Relaxed structures: HfFeB4

One point defect at a time was put into HfFeB4: Fe-on-B antisite (site 1 of 3); B vacancy (site 3 of 3); C interstitial. The perfect cell has 24 atoms. Its lattice was held, and the atoms relaxed.

HfFeB4 (Cmmm), relaxed in PBEsol:
{"group": "Cmmm", "cell": {"a": 7.049, "b": 9.007, "c": 3.194}, "sites": [["B", "4h", 0.1221, 0, 0.5], ["B", "4j", 0, 0.4075, 0.5], ["B", "8q", 0.2241, 0.3419, 0.5], ["Fe", "4g", 0.1808, 0.5, 0], ["Hf", "4i", 0, 0.2004, 0]]}

HfFeB4 (Cmmm), relaxed in r2SCAN+rVV10:
{"group": "Cmmm", "cell": {"a": 7.06, "b": 9.011, "c": 3.212}, "sites": [["B", "4h", 0.1219, 0, 0.5], ["B", "4j", 0, 0.4076, 0.5], ["B", "8q", 0.2236, 0.3418, 0.5], ["Fe", "4g", 0.1818, 0.5, 0], ["Hf", "4i", 0, 0.2004, 0]]}

A neutral Fe-on-B antisite (site 1 of 3) in HfFeB4 (Cmmm), 24-atom cell, relaxed in r2SCAN:
{"group": "Imm2", "cell": {"a": 6.438, "b": 9.021, "c": 7.069}, "sites": [["B", "2a", 0, 0, 0.1076], ["B", "2b", 0, 0.5, 0.6305], ["B", "2b", 0, 0.5, 0.8746], ["B", "4d", 0, 0.0926, 0.7493], ["B", "4d", 0, 0.161, 0.9687], ["B", "4d", 0, 0.1681, 0.5333], ["B", "4d", 0, 0.3415, 0.0277], ["B", "4d", 0, 0.3468, 0.4784], ["B", "4d", 0, 0.4074, 0.2524], ["Fe", "2a", 0, 0, 0.3628], ["Fe", "4c", 0.2439, 0.5, 0.0788], ["Fe", "4c", 0.2481, 0, 0.9254], ["Hf", "8e", 0.2493, 0.296, 0.7492]]}

A neutral Fe-on-B antisite (site 1 of 3) in HfFeB4 (Cmmm), 24-atom cell, relaxed in PBEsol:
{"group": "Imm2", "cell": {"a": 6.388, "b": 9.007, "c": 7.049}, "sites": [["B", "2a", 0, 0, 0.1069], ["B", "2b", 0, 0.5, 0.6305], ["B", "2b", 0, 0.5, 0.8744], ["B", "4d", 0, 0.0924, 0.7495], ["B", "4d", 0, 0.1611, 0.9696], ["B", "4d", 0, 0.1672, 0.5323], ["B", "4d", 0, 0.3417, 0.0268], ["B", "4d", 0, 0.3467, 0.4788], ["B", "4d", 0, 0.4072, 0.2525], ["Fe", "2a", 0, 0, 0.3624], ["Fe", "4c", 0.2439, 0.5, 0.0797], ["Fe", "4c", 0.2482, 0, 0.9255], ["Hf", "8e", 0.2485, 0.2952, 0.7491]]}

A neutral Fe-on-B antisite (site 1 of 3) in HfFeB4 (Cmmm), 24-atom cell, relaxed in r2SCAN+rVV10:
{"group": "Imm2", "cell": {"a": 6.423, "b": 9.011, "c": 7.06}, "sites": [["B", "2a", 0, 0, 0.1305], ["B", "2a", 0, 0, 0.3745], ["B", "2b", 0, 0.5, 0.6075], ["B", "4d", 0, 0.0927, 0.7524], ["B", "4d", 0, 0.1533, 0.9784], ["B", "4d", 0, 0.1585, 0.5276], ["B", "4d", 0, 0.332, 0.0332], ["B", "4d", 0, 0.3389, 0.4689], ["B", "4d", 0, 0.4074, 0.2493], ["Fe", "2b", 0, 0.5, 0.8626], ["Fe", "4c", 0.2441, 0, 0.5788], ["Fe", "4c", 0.2481, 0.5, 0.4254], ["Hf", "8e", 0.2493, 0.2039, 0.2492]]}

A neutral B vacancy (site 3 of 3) in HfFeB4 (Cmmm), 24-atom cell, relaxed in r2SCAN:
23
Lattice="0 0 6.4384 3.5345 -4.5105 3.2192 3.5345 4.5105 3.2192" pbc="T T T"
B 0.87 -0.006 1.61
Fe 2.258 -0.012 3.216
B 1.946 -1.424 4.829
B 5.104 -1.428 4.829
B 3.526 -0.814 4.829
B 0.842 0.01 4.829
B 3.49 0.886 4.829
B 1.888 1.394 4.829
B 5.098 1.441 4.829
Hf 3.536 -2.712 6.439
Fe 2.258 -0.012 6.442
Fe 4.797 0.035 6.449
Hf 3.536 2.715 6.445
B 2.012 -1.437 8.048
B 3.647 -0.89 8.048
B 6.202 -0.001 8.048
B 3.55 0.792 8.048
B 1.978 1.426 8.048
B 5.126 1.418 8.048
Fe 4.797 0.035 9.647
Hf 3.536 -2.712 9.657
Hf 3.536 2.715 9.651
B 6.176 0.007 11.267

A neutral B vacancy (site 3 of 3) in HfFeB4 (Cmmm), 24-atom cell, relaxed in PBEsol:
23
Lattice="0 0 6.388 3.5244 -4.5037 3.194 3.5244 4.5037 3.194" pbc="T T T"
B 0.863 -0.013 1.597
Hf 3.516 -2.71 3.199
Fe 2.26 -0.004 3.191
B 1.934 -1.418 4.791
B 5.095 -1.426 4.791
B 3.516 -0.812 4.791
B 0.843 0.017 4.791
B 3.482 0.888 4.791
B 1.88 1.417 4.791
B 5.091 1.44 4.791
Hf 3.516 -2.71 6.383
Fe 2.26 -0.004 6.391
Fe 4.772 0.03 6.396
Hf 3.53 2.708 6.397
B 2.012 -1.43 7.985
B 3.672 -0.901 7.985
B 6.17 -0.015 7.985
B 3.535 0.788 7.985
B 1.96 1.42 7.985
B 5.108 1.417 7.985
Fe 4.772 0.03 9.574
Hf 3.53 2.708 9.573
B 6.162 0.004 11.179

A neutral B vacancy (site 3 of 3) in HfFeB4 (Cmmm), 24-atom cell, relaxed in r2SCAN+rVV10:
23
Lattice="0 0 6.4231 3.5301 -4.5057 3.2116 3.5301 4.5057 3.2116" pbc="T T T"
B 0.868 -0.007 1.606
Hf 3.53 -2.71 3.212
Fe 2.256 -0.011 3.209
B 1.942 -1.422 4.817
B 5.098 -1.427 4.817
B 3.521 -0.813 4.817
B 0.841 0.012 4.817
B 3.486 0.886 4.817
B 1.885 1.399 4.817
B 5.093 1.44 4.817
Hf 3.53 -2.71 6.422
Fe 2.256 -0.011 6.426
Fe 4.79 0.033 6.433
Hf 3.531 2.712 6.43
B 2.011 -1.435 8.029
B 3.651 -0.892 8.029
B 6.191 -0.005 8.029
B 3.545 0.791 8.029
B 1.974 1.424 8.029
B 5.119 1.417 8.029
Fe 4.79 0.033 9.625
Hf 3.531 2.712 9.628
B 6.17 0.007 11.24

A neutral C interstitial in HfFeB4 (Cmmm), 24-atom cell, relaxed in r2SCAN:
{"group": "C2/m", "cell": {"a": 11.461, "b": 6.438, "c": 7.069, "beta": 128.08}, "sites": [["B", "8j", 0.0921, 0.2549, 0.5656], ["B", "8j", 0.0927, 0.2419, 0.1187], ["B", "8j", 0.1575, 0.2429, 0.4057], ["B", "8j", 0.2497, 0.2518, 0.8779], ["C", "2d", 0, 0.5, 0.5], ["Fe", "4i", 0.2446, 0.5, 0.6754], ["Fe", "4i", 0.2485, 0.5, 0.3223], ["Hf", "4i", 0.0524, 0, 0.7968], ["Hf", "4i", 0.0552, 0.5, 0.8418]]}

A neutral C interstitial in HfFeB4 (Cmmm), 24-atom cell, relaxed in PBEsol:
{"group": "C2/m", "cell": {"a": 11.438, "b": 6.388, "c": 7.049, "beta": 128.05}, "sites": [["B", "8j", 0.0919, 0.2549, 0.5664], ["B", "8j", 0.0928, 0.2413, 0.1182], ["B", "8j", 0.1574, 0.2426, 0.4055], ["B", "8j", 0.2498, 0.2516, 0.878], ["C", "2d", 0, 0.5, 0.5], ["Fe", "4i", 0.243, 0.5, 0.673], ["Fe", "4i", 0.2495, 0.5, 0.3242], ["Hf", "4i", 0.0522, 0, 0.797], ["Hf", "4i", 0.055, 0.5, 0.8421]]}

A neutral C interstitial in HfFeB4 (Cmmm), 24-atom cell, relaxed in r2SCAN+rVV10:
{"group": "C2/m", "cell": {"a": 11.448, "b": 6.423, "c": 7.06, "beta": 128.08}, "sites": [["B", "8j", 0.0921, 0.2452, 0.5657], ["B", "8j", 0.0927, 0.2583, 0.1186], ["B", "8j", 0.1575, 0.2571, 0.4056], ["B", "8j", 0.2497, 0.2481, 0.878], ["C", "2c", 0, 0, 0.5], ["Fe", "4i", 0.2445, 0, 0.6752], ["Fe", "4i", 0.2486, 0, 0.3224], ["Hf", "4i", 0.0523, 0.5, 0.7968], ["Hf", "4i", 0.0551, 0, 0.8418]]}
